Relaxed structures: amorphous Zn46Ge29Sn25 oxide

A learned potential made each cell by melting and quenching, and DFT then relaxed it at 0 K.

A cell of the glass, with its volume free (Ge11O60Sn10Zn18), relaxed in r2SCAN+rVV10:
99
Lattice="10.6399 0 0 0 10.6399 0 0 0 10.6399" pbc="T T T"
O 9.878 8.234 0.297
Zn 3.61 0.969 0.406
Zn 7.039 3.915 0.405
O 4.162 4.552 0.393
Sn 0.836 9.577 0.447
O 6.933 10.02 0.359
O 7.894 6.292 0.461
O 9.637 0.058 0.653
O 0.323 2.416 0.698
O 6 2.105 0.763
Ge 9.285 1.905 0.864
O 4.064 9.766 1.016
Zn 0.021 4.378 1.052
O 8.839 3.697 1.228
O 1.752 7.85 1.172
O 5.188 7.419 1.311
Ge 9.067 7.155 1.383
O 3.119 2.326 1.828
Ge 3.252 4.065 1.817
Zn 5.543 5.738 1.986
Zn 8.076 10.08 2.004
O 1.69 4.845 2.087
Zn 1.296 1.81 2.275
O 10.13 6.08 2.297
Ge 4.345 8.617 2.273
O 8.391 1.447 2.42
O 6.615 4.28 2.363
O 1.095 10.501 2.368
O 8.252 8.167 2.548
Zn 6.351 2.316 2.614
Sn 1.418 6.755 2.822
O 4.065 4.936 3.098
Zn 8.389 4.482 3.166
O 3.139 7.783 3.363
O 0.203 2.56 3.744
O 5.299 9.09 3.702
O 0.346 8.324 3.797
O 8.374 10.106 4.032
Ge 1.138 9.97 4.054
O 5.997 1.461 4.24
O 8.211 6.188 4.312
Sn 9.256 1.381 4.368
Sn 8.957 8.169 4.516
O 2.763 10.215 4.59
O 8.312 3.219 4.701
O 1.392 5.827 4.672
Zn 6.513 10.275 4.796
Zn 0.921 3.765 5.014
Zn 3.902 4.911 5.04
O 0.044 0.143 5.134
Sn 3.898 8.692 5.183
O 5.822 4.445 5.313
Sn 6.553 6.339 5.423
O 4.638 6.821 5.539
Sn 6.559 2.624 5.748
O 7.25 8.299 5.699
O 2.71 3.582 5.803
O 8.074 1.012 6.081
Ge 1.055 6.782 6.128
O 10.149 7.664 6.21
O 2.281 8.09 6.295
O 10.291 4.511 6.397
O 5.133 9.927 6.368
O 4.996 1.995 6.941
Ge 8.689 4.5 7.112
O 7.543 5.845 7.062
Ge 3.366 2.918 7.333
O 2.805 1.097 7.46
O 7.635 3.129 7.459
O 1.45 6.009 7.631
Zn 6.796 8.989 7.573
Ge 4.4 0.327 7.782
O 4.311 4.404 7.854
Zn 10.351 8.695 7.936
Sn 8.728 1.347 7.992
O 10.356 2.513 8.189
Zn 2.839 8.098 8.183
Sn 0.566 4.363 8.445
O 7.067 0.186 8.471
O 8.554 8.195 8.524
O 10.028 10.548 8.467
O 2.174 3.19 8.667
O 9.172 5.045 8.747
O 4.056 9.457 8.659
Zn 1.182 1.232 8.752
O 6.051 7.642 8.773
Sn 7.637 6.486 9.111
O 1.183 8.495 9.207
O 4.837 1.119 9.429
Ge 4.5 5.198 9.39
O 3.609 6.726 9.482
O 6.271 4.998 9.608
Zn 8.626 9.578 9.911
O 8.154 1.882 10.004
Ge 6.492 0.908 10.155
O 0.791 5.205 10.189
Zn 1.703 6.811 10.154
Zn 4.962 8.478 10.165
O 1.897 0.4 10.324

A cell of the glass, with its volume free (Ge12O62Sn10Zn18), relaxed in r2SCAN+rVV10:
102
Lattice="10.9845 0 0 0 10.9845 0 0 0 10.9845" pbc="T T T"
O 5.002 6.348 0.081
O 8.771 6.795 0.054
O 3.364 8.676 0.144
O 0.533 8.856 0.143
O 6.199 2.555 0.34
Sn 8.112 2.063 0.374
O 10.567 4.393 0.508
Sn 5.895 4.609 0.516
Ge 7.926 8.163 0.834
O 7.902 4.2 0.892
Ge 9.203 5.357 0.982
O 1.536 2.589 1.095
O 4.059 1.119 1.156
Zn 2.936 10.366 1.168
O 9.825 1.809 1.331
Sn 4.874 7.926 1.269
O 9.093 9.271 1.463
Zn 2.047 5.839 1.638
Ge 0.081 3.028 1.976
O 7.284 0.941 2.144
O 6.818 7.553 2.08
Zn 3.152 2.565 2.158
O 0.673 7.123 2.204
Sn 0.091 8.994 2.185
O 4.858 9.681 2.217
O 5.758 5.057 2.498
Zn 8.848 0.118 2.57
Sn 5.405 0.61 2.649
O 9.261 5.867 2.637
O 3.544 6.867 2.563
O 0.909 4.541 2.735
O 1.856 9.841 2.708
O 5.054 2.567 3.243
Zn 7.396 6.083 3.265
O 10.3 10.403 3.39
O 10.818 2.349 3.626
Sn 0 6.09 3.807
O 7.639 4.021 3.872
O 2.514 2.589 4.004
Ge 5.82 3.963 3.982
Zn 0.533 0.624 4.108
O 4.141 0.218 4.181
O 10.171 7.892 4.21
Ge 3.424 6.533 4.31
Zn 2.971 9.562 4.272
Zn 0.942 3.558 4.802
O 4.525 5.203 4.757
O 1.824 6.004 4.758
Ge 3.067 1.323 5.076
O 10.367 4.798 5.223
O 7.953 6.375 5.15
O 3.781 8.029 5.213
O 1.866 0.052 5.338
O 7.771 9.134 5.271
Ge 8.924 7.826 5.442
O 6.423 0.554 5.465
Sn 8.45 4.31 5.689
O 6.177 3.661 5.837
Ge 6.876 10.157 6.366
O 3.754 2.015 6.535
O 1.2 2.644 6.532
Zn 5.756 1.89 6.645
Zn 4.818 4.801 6.682
O 8.886 2.68 6.799
O 9.955 7.819 6.843
Zn 4.345 7.889 7.169
O 5.691 6.429 7.31
O 5.65 9.394 7.488
O 8.265 5.096 7.576
Zn 10.545 2.769 7.704
Ge 2.476 2.92 7.731
O 7.815 10.636 7.802
O 3.445 4.367 7.904
Ge 7.056 6.135 8.338
O 5.955 2.24 8.513
Zn 7.572 3.342 8.48
O 3.308 7.15 8.595
Ge 9.72 7.817 8.573
O 7.922 7.643 8.672
O 1.634 9.424 8.721
Zn 9.027 0.753 8.831
O 0.978 3.437 8.915
O 2.947 1.733 9.031
O 10.917 0.798 9.116
O 0.065 6.824 9.181
O 9.819 9.43 9.241
Zn 3.036 10.661 9.187
Sn 6.573 10.076 9.332
O 6.602 4.927 9.541
O 8.929 2.625 9.603
Zn 3.744 5.456 9.584
Ge 0.391 10.195 9.83
O 4.834 10.942 9.755
Zn 0.53 5.025 9.85
Sn 1.964 7.773 9.925
Sn 4.714 1.987 10.107
Zn 1.175 1.959 10.287
O 7.81 0.271 10.387
O 2.068 5.909 10.724
O 1.723 0.103 10.761
O 4.102 3.823 10.788
O 6.558 8.731 10.819

A cell of the glass, with its volume free (Ge11O60Sn10Zn18), relaxed in r2SCAN+rVV10:
99
Lattice="10.6849 0 0 0 10.6849 0 0 0 10.6849" pbc="T T T"
Ge 4.36 0.335 0.047
O 8.181 2.53 0.053
O 1.48 6.134 0.052
O 9.959 7.87 0.309
O 8.586 10.261 0.323
O 1.525 3.3 0.373
Ge 9.205 1.203 0.521
Sn 1.648 8.072 0.836
O 1.12 10.02 0.847
Sn 6.295 2.702 0.891
Sn 2.772 4.715 0.951
Zn 5.174 8.178 1.059
O 9.865 4.935 1.398
O 5.86 6.386 1.36
O 4.255 3.25 1.542
Ge 8.156 5.451 1.692
O 3.889 0.524 1.766
O 3.379 8.162 1.893
O 9.811 1.469 2.144
Zn 0.082 3.261 2.072
O 7.15 4.136 2.248
O 6.839 1.466 2.361
O 0.754 7.289 2.409
Zn 9.718 8.075 2.41
Zn 0.729 0.307 2.464
Ge 3.434 2.027 2.604
O 8.261 6.875 2.711
O 5.569 9.194 2.725
O 3.04 5.311 2.786
O 1.759 2.463 2.853
Zn 4.948 5.312 3.279
Zn 5.658 0.33 3.391
Zn 8.018 2.518 3.474
Zn 6.802 7.85 3.495
O 10.23 9.585 3.456
Ge 4.01 8.455 3.649
O 9.705 3.42 3.764
Zn 1.718 6.357 3.773
O 2.051 0.129 3.932
O 4.453 1.824 4.02
O 5.072 7.075 4.111
O 2.456 8.06 4.496
Zn 8.908 10.476 4.591
O 5.674 4.2 4.683
O 7.813 8.862 4.815
Zn 1.458 1.815 4.879
O 4.548 9.712 4.943
O 7.684 1.221 4.998
Sn 0.99 9.469 4.965
Ge 9.947 4.453 5.143
O 0.616 5.564 5.088
O 8.464 5.392 5.253
O 10.626 0.556 5.509
O 2.514 3.282 5.539
Zn 8.804 7.352 5.63
Sn 4.407 2.849 5.837
O 10.543 8.185 6.089
Zn 6.211 8.781 6.073
Sn 6.623 4.988 6.294
O 10.506 3.514 6.501
O 6.949 7.011 6.507
Zn 1.577 4.605 6.645
Ge 3.762 10.074 6.572
Ge 7.257 1.299 6.739
O 3.936 1.089 6.774
O 6.225 2.726 6.755
O 2.011 9.629 6.821
O 4.643 4.739 6.979
Zn 10.29 1.628 7.056
O 6.697 10.414 7.19
O 2.265 6.558 7.353
O 4.63 8.842 7.456
O 8.546 1.732 7.845
Sn 0.925 7.987 7.814
O 7.733 4.857 7.931
O 1.186 1.676 8.205
Zn 7.791 6.741 8.306
Sn 3.736 5.749 8.397
O 2.277 4.18 8.517
O 10.061 6.848 8.518
O 10.36 9.672 8.699
Zn 6.014 9.413 8.767
Zn 8.3 3.363 8.932
O 5.625 6.638 8.938
O 7.71 8.46 9.143
Ge 1.072 3.092 9.309
O 10.24 4.045 9.3
O 1.934 8.633 9.5
Sn 1.264 0.017 9.579
O 3.033 0.825 9.75
Ge 9.162 9.034 9.881
O 6.075 4.002 10.097
O 10.64 1.441 10.242
Sn 10.193 5.83 10.248
O 5.728 1.286 10.307
O 3.99 5.599 10.386
Ge 5.955 5.7 10.405
O 4.914 9.397 10.351
O 7.976 5.86 10.609

A cell of the glass, with its volume free (Ge12O63Sn10Zn19), relaxed in r2SCAN+rVV10:
104
Lattice="10.8591 0 0 0 10.8591 0 0 0 10.8591" pbc="T T T"
Zn 2.326 6.743 0.078
O 1.27 8.324 0.606
Sn 8.604 6.208 0.72
O 2.388 10.84 0.749
O 6.924 10.785 0.712
O 0.595 1.838 0.754
Ge 2.545 1.697 1.018
O 4.557 4.245 0.996
Zn 8.686 0.747 1.138
Zn 5.364 5.993 1.09
O 9.931 9.99 1.103
O 9.093 4.331 1.218
O 7.819 7.989 1.186
O 4.389 9.188 1.167
Sn 0.552 3.781 1.318
O 4.537 1.478 1.525
O 1.289 5.609 1.52
O 6.965 3.005 1.688
Sn 2.454 9.315 1.974
Ge 5.226 3.04 2.057
Zn 5.587 10.558 2.084
O 2.293 2.98 2.191
O 9.954 6.866 2.3
Sn 9.235 8.776 2.481
Ge 8.544 3.34 2.74
O 6.298 6.185 2.697
O 8.79 1.56 2.923
Ge 0.773 6.498 2.962
O 2.202 7.594 3.003
O 10.418 3.58 3.052
Zn 6.49 7.962 3.442
O 7.73 9.507 3.504
O 1.817 10.408 3.477
O 5.12 3.443 3.75
O 5.928 0.494 3.921
O 4.713 8.823 3.864
O 7.925 4.203 4.12
O 10.437 8.664 4.072
Zn 7.868 0.519 4.297
Zn 0.311 2.661 4.436
Sn 6.183 5.162 4.457
O 0.94 5.722 4.469
Zn 3.288 7.488 4.639
O 4.246 5.892 4.935
Ge 5.048 10.185 4.915
O 6.972 6.966 5.138
O 3.731 0.414 5.26
Zn 4.758 2.287 5.265
Sn 1.835 10.409 5.466
O 1.256 1.54 5.565
Ge 9.882 8.723 5.719
O 10.108 3.543 5.864
Zn 10.618 5.381 5.896
O 8.316 1.178 6.01
O 2.542 8.621 6.022
O 3.275 3.325 6.243
O 5.822 4.215 6.235
O 9.968 7.133 6.423
O 8.314 9.261 6.377
O 0.016 10.032 6.358
O 5.62 9.627 6.506
Ge 8.968 2.602 6.78
Sn 4.056 5.227 6.82
Sn 6.78 7.922 6.876
O 5.525 1.739 7.024
Ge 2.188 2.171 6.954
O 2.184 5.768 7.418
O 5.166 6.857 7.512
O 2.684 0.587 7.553
Zn 9.204 10.675 7.603
Zn 4.748 0.13 7.718
O 7.871 3.549 7.786
Zn 2.162 7.801 7.756
O 9.903 1.611 7.922
Ge 6.118 3.177 7.873
O 10.504 5.338 8.029
O 1.277 3.024 8.178
O 7.97 6.906 8.166
Ge 9.758 6.952 8.341
O 4.883 4.408 8.531
O 0.333 8.078 8.517
Ge 1.16 4.739 8.767
Zn 6.007 6.334 9.234
O 2.949 8.738 9.28
O 8.996 9.625 9.261
Zn 2.581 0.011 9.515
O 0.616 0.054 9.478
O 6.109 8.411 9.468
O 6.162 2.571 9.601
O 4.627 10.585 9.598
Sn 10.69 1.921 9.727
O 2.398 5.129 9.93
Zn 3.888 3.792 10.091
O 0.099 3.954 10.149
O 2.977 2.106 10.207
O 9.796 7.003 10.212
Ge 4.495 8.753 10.187
Sn 10.747 9.183 10.201
Zn 7.522 9.284 10.448
Zn 5.671 1.026 10.534
O 8.879 1.929 10.525
Zn 7.622 3.416 10.604
O 7.023 5.411 10.625
O 4.311 6.95 10.694

A cell of the glass, with its volume free (Ge11O60Sn10Zn18), relaxed in r2SCAN+rVV10:
99
Lattice="10.687 0 0 0 10.687 0 0 0 10.687" pbc="T T T"
Ge 10.207 3.062 0.166
Sn 8.204 7.953 0.525
Zn 2.584 0.403 0.571
Zn 7.401 4.723 0.672
O 1.187 9.912 0.67
Zn 0.585 7.725 0.803
O 3.739 1.846 0.89
O 9.309 4.325 0.929
O 3.221 4.602 0.868
O 1.047 2.849 0.996
Sn 5.676 1.651 1.16
O 8.591 9.903 1.193
O 5.331 10.333 1.162
O 2.409 7.227 1.338
O 9.62 7.06 1.725
O 6.592 7.868 1.951
O 7.328 1.7 2.268
O 5.526 3.419 2.292
Ge 3.999 4.233 2.396
Ge 5.575 9.215 2.463
O 7.475 5.191 2.596
O 10.388 0.841 2.85
Zn 1.069 3.441 2.88
Sn 9.414 5.496 2.9
Sn 8.449 0.188 2.99
O 4.224 5.798 3.184
Zn 6.117 6.32 3.214
O 4.12 8.595 3.199
Sn 2.562 7.073 3.309
O 0.999 8.356 3.262
O 3.01 3.217 3.375
O 9.859 3.637 3.502
O 1.274 5.457 3.627
O 6.601 9.972 3.728
O 2.688 0.482 3.844
Zn 6.598 2.833 3.879
O 9.054 9.232 4
Ge 0.911 0.695 4.087
O 9.424 6.789 4.524
Ge 10.544 8.479 4.568
O 8.033 1.242 4.739
O 1.151 2.325 4.78
Zn 7.749 8 4.774
Zn 3.469 9.685 4.782
O 5.255 1.71 4.993
Sn 3.283 2.113 5.108
O 6.295 6.771 5.1
O 7.446 3.89 5.247
O 2.789 7.816 5.227
Sn 9.214 2.961 5.311
O 0.564 10.151 5.273
Zn 1.248 4.636 5.461
Sn 6.543 0.182 5.786
O 4.933 9.671 6.004
O 3.087 3.931 6.073
Zn 4.95 7.685 6.142
O 10.164 4.414 6.227
O 0.196 7.971 6.258
Zn 6.968 5.328 6.4
O 7.665 9.142 6.409
Zn 9.809 6.273 6.508
O 9.969 1.686 6.588
O 2.759 0.873 6.704
Ge 1.946 7.445 6.802
O 1.182 5.885 7.112
O 3.61 6.512 7.144
Zn 0.891 10.415 7.227
O 8.164 6.612 7.442
Ge 3.761 4.765 7.496
O 7.197 0.838 7.593
O 5.544 4.733 7.719
O 2.216 8.834 7.844
Ge 7.439 8.166 7.878
O 5.74 7.704 8.019
O 4.657 2.409 8.083
Ge 3.567 1.01 8.285
Sn 9.051 1.764 8.305
O 7.786 3.346 8.301
O 10.206 0.062 8.557
Zn 0.766 4.863 8.68
Zn 3.958 8.484 8.763
Ge 6.142 3.095 8.889
O 4.476 10.34 8.939
O 2.843 4.441 8.963
O 10.47 3.305 9.113
Zn 6.389 10.593 9.161
O 2.252 1.313 9.387
Zn 5.772 6.093 9.393
O 7.577 9.092 9.398
O 4.092 6.936 9.945
O 6.439 1.643 10.024
O 1.102 6.087 10.147
O 9.94 8.347 10.183
O 5.86 4.176 10.274
O 7.411 6.406 10.331
Zn 2.649 3.014 10.369
O 9.298 1.531 10.523
Sn 10.148 10.31 10.508
Ge 2.756 6.099 10.675

A cell of the glass, with its volume free (Ge12O60Sn9Zn18), relaxed in r2SCAN+rVV10:
99
Lattice="10.582 0 0 0 10.582 0 0 0 10.582" pbc="T T T"
Sn 2.888 9.731 0.012
O 6.402 7.854 0.156
O 6.833 0.175 0.419
O 0.536 5.881 0.493
Sn 9.59 4.617 0.693
O 5.57 4.969 0.71
O 3.776 7.93 0.833
O 1.417 0.37 1.066
O 4.211 0.006 1.184
O 8.177 6.11 1.153
Zn 8.14 1.11 1.305
O 8.282 3.217 1.279
Sn 0.183 7.664 1.255
Zn 5.77 9.329 1.467
Zn 3.865 4.292 1.579
O 9.808 9.393 1.956
O 9.714 1.373 2.324
O 2.614 2.984 2.326
Zn 6.691 5.44 2.327
Ge 0.38 0.112 2.484
Zn 3.243 1.056 2.519
Ge 3.277 7.745 2.537
O 1.637 8.363 2.461
O 10.414 3.943 2.559
O 3.126 6 2.906
O 7.175 9.169 2.898
O 9.703 7.097 2.968
Ge 8.857 3.056 3.072
O 7.24 1.917 3.157
O 5.23 4.083 3.281
Ge 8.791 8.601 3.415
O 4.33 8.854 3.424
O 5.69 6.672 3.51
O 1.659 0.376 3.609
O 8.073 4.618 3.645
Sn 1.476 3.717 3.781
Ge 5.714 2.546 3.941
O 4.505 1.303 4.012
Sn 6.027 8.381 4.535
O 9.615 9.755 4.537
Sn 4.303 5.623 4.557
O 9.31 2.384 4.7
Sn 9.227 5.935 4.74
O 7.98 7.611 4.781
Zn 7.815 0.988 4.903
O 3.065 4.156 5.009
O 0.438 4.962 4.966
Zn 2.244 0.451 5.437
O 1.311 2.352 5.37
O 6.579 10.136 5.427
O 0.014 7.379 5.526
O 6.329 2.416 5.604
O 3.059 6.835 5.788
O 5.705 5.387 5.924
Zn 4.999 0.625 5.974
O 3.573 9.847 5.997
Ge 10.258 1.815 6.114
Ge 10.471 9.053 6.052
Zn 1.34 6.145 6.3
O 0.518 0.179 6.369
O 8.541 5.131 6.432
Zn 6.996 3.951 6.509
O 5.489 7.921 6.507
Zn 2.552 3.341 6.61
O 8.654 1.033 6.73
O 3.81 1.795 7.008
Zn 7.643 9.881 7.051
Sn 3.437 8.281 7.179
O 9.24 8.907 7.376
Ge 5.812 6.258 7.5
O 1.264 8.597 7.452
O 10.325 2.856 7.557
Zn 9.702 4.762 7.877
O 6.164 4.632 8.194
O 0.932 5.539 8.191
O 6.286 10.481 8.298
O 4.292 6.692 8.392
O 7.108 7.23 8.419
Zn 9.036 1.746 8.53
O 2.561 3.438 8.535
Ge 3.46 1.903 8.704
Sn 10.475 9.149 8.946
O 3.928 9.253 8.923
Zn 5.809 8.711 9.092
O 2.297 0.77 9.334
O 7.461 2.368 9.382
O 8.614 5.165 9.512
O 9.934 0.377 9.571
Ge 6.31 1.072 9.598
Ge 1.642 4.698 9.59
O 4.836 2.032 9.78
Zn 6.653 4.097 9.948
Ge 7.853 6.889 10.107
O 0.413 3.486 10.218
O 9.335 7.949 10.167
Zn 0.748 1.595 10.291
O 1.259 8.577 10.282
Zn 4.488 6.394 10.359
O 3.002 5.087 10.567
